Relaxed crystal structures

YBCl (P-3m1), relaxed in r2SCAN+rVV10:
{"group": "P-3m1", "cell": {"a": 3.479, "c": 10.275}, "sites": [["Y", "2c", 0, 0, 0.1766], ["B", "2d", "1/3", "2/3", 0.0081], ["Cl", "2d", "1/3", "2/3", 0.6471]]}

YPI (C2/m), relaxed in r2SCAN+rVV10:
{"group": "C2/m", "cell": {"a": 9.145, "b": 3.986, "c": 10.415, "beta": 96.67}, "sites": [["Y", "4i", 0.3962, 0, 0.1389], ["I", "4i", 0.8249, 0, 0.3446], ["P", "4i", 0.0916, 0, 0.0779]]}

YSbI (C2/m), relaxed in r2SCAN+rVV10:
{"group": "C2/m", "cell": {"a": 10.919, "b": 4.158, "c": 9.718, "beta": 97.27}, "sites": [["Y", "4i", 0.3914, 0, 0.1445], ["I", "4i", 0.8382, 0, 0.36], ["Sb", "4i", 0.1006, 0, 0.1089]]}

YIrI (C2/m), relaxed in r2SCAN+rVV10:
{"group": "C2/m", "cell": {"a": 9.765, "b": 4.018, "c": 9.251, "beta": 111.13}, "sites": [["Y", "4i", 0.4129, 0, 0.1166], ["I", "4i", 0.7953, 0, 0.3296], ["Ir", "4i", 0.1241, 0, 0.1229]]}

YIrI (P-3m1), no spin, relaxed in r2SCAN+rVV10:
{"group": "P-3m1", "cell": {"a": 4.275, "c": 11.081}, "sites": [["Y", "2c", 0, 0, 0.1614], ["Ir", "2d", "1/3", "2/3", 0.0045], ["I", "2d", "1/3", "2/3", 0.6544]]}

YBF (P-3m1), relaxed in r2SCAN+rVV10:
{"group": "P-3m1", "cell": {"a": 3.367, "c": 8.348}, "sites": [["Y", "2c", 0, 0, 0.2198], ["B", "2d", "1/3", "2/3", 0.0123], ["F", "2d", "1/3", "2/3", 0.6284]]}
